Relaxed structures: Pm-3n V3Si(100) on P63/mmc Ru(0001)

3 cells of V3Si(100) on 10 of Ru(0001), with [010] along [1-100]; the film is strained by +0.0% and −3.7% in the plane and +1.6% along its normal. The learned potential PET-MAD placed the film on the substrate, for up to three pairs of terminations. DFT then relaxed up to 6 Å on each side of the interface, with the rest of the substrate held and the rest of the film rigid, and the same atoms of each slab alone.

The interface (60 Ru, 15 Si and 45 V atoms), relaxed in r2SCAN+rVV10:
120
Lattice="0 4.6751 0 -13.4958 0 0 0 0 36" pbc="T T F"
Ru -10.796 1.557 6.504
Ru -8.097 1.557 6.504
Ru -5.397 1.557 6.504
Ru -2.698 1.557 6.504
Ru 0.001 1.557 6.504
Ru -12.145 3.895 6.504
Ru -9.446 3.895 6.504
Ru -6.747 3.895 6.504
Ru -4.048 3.895 6.504
Ru -1.349 3.895 6.504
Ru -12.146 0.779 8.556
Ru -9.447 0.779 8.556
Ru -6.748 0.779 8.556
Ru -4.049 0.779 8.556
Ru -1.349 0.779 8.556
Ru -10.796 3.117 8.556
Ru -8.097 3.117 8.556
Ru -5.398 3.117 8.556
Ru -2.699 3.117 8.556
Ru 0 3.117 8.556
Ru -10.797 1.557 10.708
Ru -8.098 1.557 10.708
Ru -5.399 1.557 10.708
Ru -2.7 1.557 10.708
Ru -0.001 1.557 10.708
Ru -12.147 3.895 10.708
Ru -9.448 3.895 10.708
Ru -6.749 3.895 10.708
Ru -4.049 3.895 10.708
Ru -1.35 3.895 10.708
Ru -6.749 0.771 12.843
Ru -8.099 3.112 12.849
Ru -5.399 3.113 12.847
Ru -12.145 0.778 12.867
Ru -9.451 0.775 12.856
Ru -4.045 0.777 12.856
Ru -1.351 0.779 12.868
Ru -10.797 3.111 12.857
Ru -2.699 3.111 12.855
Ru 0 3.113 12.859
Ru -12.138 3.896 14.943
Ru -6.749 3.905 14.922
Ru -4.038 3.88 14.948
Ru -1.36 3.895 14.941
Ru 0 1.533 14.998
Ru -10.814 1.565 14.995
Ru -8.076 1.556 14.991
Ru -5.419 1.554 14.985
Ru -2.684 1.567 14.991
Ru -9.455 3.877 14.953
Ru -9.425 0.77 17.021
Ru -4.076 0.77 17.024
Ru -0.003 3.164 17.018
Ru -6.75 0.732 17.127
Ru -10.818 3.192 17.137
Ru -8.078 3.152 17.082
Ru -5.408 3.154 17.06
Ru -2.684 3.2 17.14
Ru -12.111 0.747 17.157
Ru -1.385 0.754 17.161
V -3.391 1.915 19.147
Si -9.083 4.199 19.1
Si -4.52 4.228 19.103
Si -0.048 4.405 19.123
V -7.929 1.846 19.184
V -10.203 1.889 19.152
V -5.677 1.875 19.172
V -12.439 2.052 19.21
V -1.159 2.058 19.224
V -6.801 4.184 20.035
V -11.303 4.304 20.11
V -2.295 4.32 20.105
V -9.055 0.714 21.379
V -4.544 0.724 21.381
V -0.052 0.79 21.439
Si -6.799 1.903 21.449
V -9.038 3.1 21.401
V -4.562 3.109 21.393
V -0.051 3.169 21.393
Si -11.293 1.947 21.463
Si -2.308 1.952 21.465
V -6.8 4.25 22.534
V -11.297 4.28 22.555
V -2.302 4.283 22.553
V -12.419 1.943 23.782
V -10.17 1.928 23.775
V -7.917 1.924 23.77
V -5.683 1.927 23.769
V -3.43 1.929 23.773
V -1.181 1.944 23.783
Si -9.044 4.265 23.765
Si -4.554 4.266 23.764
Si -0.052 4.28 23.776
V -11.298 4.272 24.973
V -6.799 4.272 24.973
V -2.3 4.272 24.973
V -9.051 0.747 26.13
V -4.552 0.747 26.13
V -0.054 0.747 26.13
Si -11.3 1.934 26.122
Si -6.802 1.934 26.122
Si -2.303 1.934 26.122
V -9.051 3.119 26.128
V -4.552 3.119 26.128
V -0.054 3.119 26.128
V -11.3 4.271 27.39
V -6.801 4.271 27.39
V -2.303 4.271 27.39
V -12.35 1.932 28.47
V -10.249 1.934 28.468
V -7.851 1.932 28.47
V -5.751 1.934 28.468
V -3.353 1.932 28.47
V -1.252 1.934 28.468
Si -9.051 4.272 28.475
Si -4.553 4.272 28.475
Si -0.054 4.272 28.475
V -11.303 4.273 29.605
V -6.804 4.273 29.605
V -2.306 4.273 29.605

The strained slab of Pm-3n V3Si(100) alone (15 Si and 45 V atoms), relaxed in r2SCAN+rVV10:
60
Lattice="0 4.6751 0 -13.4958 0 0 0 0 24" pbc="T T F"
Si -9.049 4.251 6.674
Si -4.55 4.251 6.674
Si -0.051 4.251 6.674
V -12.562 1.914 6.827
V -10.034 1.914 6.827
V -8.064 1.914 6.827
V -5.535 1.914 6.827
V -3.565 1.914 6.827
V -1.037 1.914 6.827
V -11.298 4.251 7.714
V -6.799 4.251 7.714
V -2.301 4.251 7.715
V -9.049 0.71 9.041
V -4.55 0.71 9.041
V -0.051 0.71 9.041
V -9.049 3.117 9.04
V -4.55 3.117 9.04
V -0.051 3.117 9.04
Si -11.298 1.913 9.05
Si -6.799 1.913 9.05
Si -2.301 1.913 9.05
V -11.298 4.251 10.184
V -6.799 4.251 10.184
V -2.301 4.251 10.184
V -12.425 1.913 11.377
V -10.171 1.913 11.377
V -7.926 1.913 11.377
V -5.673 1.913 11.377
V -3.428 1.913 11.377
V -1.174 1.913 11.377
Si -9.048 4.251 11.392
Si -4.55 4.251 11.392
Si -0.051 4.251 11.392
V -11.297 4.252 12.591
V -6.799 4.252 12.591
V -2.3 4.252 12.591
V -9.05 0.727 13.749
V -4.552 0.727 13.749
V -0.053 0.727 13.749
Si -11.3 1.913 13.74
Si -6.801 1.913 13.74
Si -2.303 1.913 13.74
V -9.05 3.099 13.747
V -4.552 3.099 13.747
V -0.053 3.099 13.747
V -11.3 4.251 15.009
V -6.801 4.251 15.009
V -2.302 4.251 15.009
V -12.349 1.912 16.088
V -10.249 1.913 16.086
V -7.851 1.912 16.088
V -5.75 1.913 16.086
V -3.352 1.912 16.088
V -1.252 1.913 16.086
Si -9.051 4.252 16.093
Si -4.552 4.252 16.093
Si -0.054 4.252 16.093
V -11.303 4.253 17.223
V -6.804 4.253 17.223
V -2.305 4.253 17.223

The interface (60 Ru, 15 Si and 45 V atoms), relaxed in r2SCAN+rVV10:
120
Lattice="0 4.6751 0 -13.4958 0 0 0 0 35.84" pbc="T T F"
Ru -10.796 1.557 6.633
Ru -8.097 1.557 6.633
Ru -5.397 1.557 6.633
Ru -2.698 1.557 6.633
Ru 0.001 1.557 6.633
Ru -12.145 3.895 6.633
Ru -9.446 3.895 6.633
Ru -6.747 3.895 6.633
Ru -4.048 3.895 6.633
Ru -1.349 3.895 6.633
Ru -12.146 0.779 8.685
Ru -9.447 0.779 8.685
Ru -6.748 0.779 8.685
Ru -4.049 0.779 8.685
Ru -1.349 0.779 8.685
Ru -10.796 3.117 8.685
Ru -8.097 3.117 8.685
Ru -5.398 3.117 8.685
Ru -2.699 3.117 8.685
Ru 0 3.117 8.685
Ru -10.797 1.557 10.836
Ru -8.098 1.557 10.836
Ru -5.399 1.557 10.836
Ru -2.7 1.557 10.836
Ru -0.001 1.557 10.836
Ru -12.147 3.895 10.836
Ru -9.448 3.895 10.836
Ru -6.749 3.895 10.836
Ru -4.049 3.895 10.836
Ru -1.35 3.895 10.836
Ru -13.468 3.137 12.943
Ru -2.728 3.137 12.943
Ru -12.123 0.755 12.98
Ru -9.461 0.765 12.995
Ru -6.735 0.765 12.995
Ru -4.073 0.755 12.98
Ru -1.35 0.773 12.992
Ru -10.805 3.123 12.986
Ru -8.098 3.139 12.968
Ru -5.39 3.123 12.987
Ru -13.357 1.635 15.001
Ru -8.097 1.604 15.005
Ru -2.838 1.635 15.001
Ru -1.349 3.728 14.999
Ru -10.809 1.578 15.122
Ru -5.387 1.578 15.122
Ru -9.475 3.849 15.113
Ru -6.72 3.849 15.113
Ru -12.154 3.876 15.249
Ru -4.04 3.875 15.249
Ru -1.349 0.763 16.695
Ru -9.325 0.759 17.097
Ru -6.869 0.76 17.098
Ru -8.097 3.139 17.23
Ru -12.327 0.798 17.312
Ru -3.866 0.798 17.311
Ru -10.834 3.172 17.615
Ru -5.361 3.172 17.616
Ru -2.641 3.167 17.558
Ru -0.056 3.168 17.556
V -1.346 0.827 18.829
V -10.505 0.911 18.901
V -5.685 0.911 18.901
V -8.094 2.038 19.677
V -8.094 4.348 19.667
V -12.601 2.02 19.87
V -3.587 2.02 19.871
Si -1.346 3.166 19.895
V -12.611 4.338 19.861
V -3.577 4.338 19.861
Si -10.336 3.212 20.028
Si -5.851 3.212 20.029
V -1.346 0.832 21.027
V -10.347 0.857 21.076
V -5.841 0.857 21.076
Si -12.602 0.848 22.248
Si -3.586 0.848 22.248
Si -8.094 0.854 22.206
V -2.439 3.183 22.248
V -0.253 3.183 22.249
V -11.46 3.187 22.278
V -9.224 3.19 22.268
V -6.965 3.19 22.268
V -4.727 3.187 22.279
V -10.332 0.854 23.434
V -5.856 0.854 23.434
V -1.346 0.849 23.466
V -12.593 1.993 24.629
V -8.094 1.993 24.629
V -3.595 1.993 24.629
Si -10.342 3.189 24.628
Si -5.844 3.189 24.628
Si -1.345 3.189 24.628
V -12.593 4.382 24.629
V -8.094 4.382 24.629
V -3.596 4.382 24.629
V -10.341 0.851 25.798
V -5.842 0.851 25.798
V -1.344 0.851 25.798
Si -12.591 0.85 26.949
Si -8.093 0.85 26.949
Si -3.594 0.85 26.949
V -11.474 3.187 26.96
V -9.209 3.188 26.966
V -6.976 3.187 26.96
V -4.711 3.188 26.966
V -2.477 3.187 26.96
V -0.212 3.188 26.966
V -10.341 0.853 28.257
V -5.843 0.853 28.257
V -1.344 0.853 28.257
V -12.594 1.928 29.24
V -8.095 1.928 29.24
V -3.597 1.928 29.24
V -12.593 4.449 29.239
V -8.094 4.449 29.239
V -3.595 4.449 29.239
Si -10.345 3.19 29.265
Si -5.846 3.19 29.265
Si -1.347 3.19 29.265

The strained slab of Pm-3n V3Si(100) alone (15 Si and 45 V atoms), relaxed in r2SCAN+rVV10:
60
Lattice="0 4.6751 0 -13.4958 0 0 0 0 24" pbc="T T F"
V -10.343 0.832 6.757
V -5.844 0.832 6.757
V -1.345 0.832 6.757
Si -10.342 3.169 7.849
Si -5.843 3.169 7.849
Si -1.345 3.169 7.849
V -12.591 1.955 7.933
V -8.093 1.955 7.933
V -3.594 1.955 7.933
V -12.591 4.382 7.936
V -8.093 4.382 7.936
V -3.594 4.382 7.936
V -10.341 0.832 8.943
V -5.843 0.832 8.943
V -1.344 0.832 8.943
V -11.459 3.169 10.213
V -9.225 3.169 10.214
V -6.96 3.169 10.213
V -4.726 3.169 10.214
V -2.462 3.169 10.213
V -0.228 3.169 10.214
Si -12.591 0.832 10.258
Si -8.092 0.832 10.258
Si -3.594 0.832 10.258
V -10.342 0.832 11.433
V -5.843 0.832 11.433
V -1.345 0.832 11.433
V -12.591 1.975 12.592
V -8.092 1.975 12.592
V -3.594 1.975 12.592
Si -10.341 3.17 12.592
Si -5.842 3.17 12.592
Si -1.343 3.17 12.592
V -12.591 4.364 12.592
V -8.092 4.364 12.592
V -3.594 4.364 12.592
V -10.339 0.832 13.761
V -5.84 0.832 13.761
V -1.342 0.832 13.761
Si -12.59 0.832 14.912
Si -8.091 0.832 14.912
Si -3.593 0.832 14.912
V -11.472 3.169 14.924
V -9.207 3.169 14.929
V -6.974 3.169 14.924
V -4.709 3.169 14.929
V -2.475 3.169 14.924
V -0.21 3.169 14.929
V -10.339 0.834 16.221
V -5.841 0.834 16.221
V -1.342 0.834 16.221
V -12.592 1.909 17.204
V -8.094 1.909 17.204
V -3.595 1.909 17.204
Si -10.343 3.172 17.228
Si -5.844 3.172 17.228
Si -1.345 3.172 17.228
V -12.591 4.431 17.202
V -8.092 4.431 17.202
V -3.594 4.431 17.202
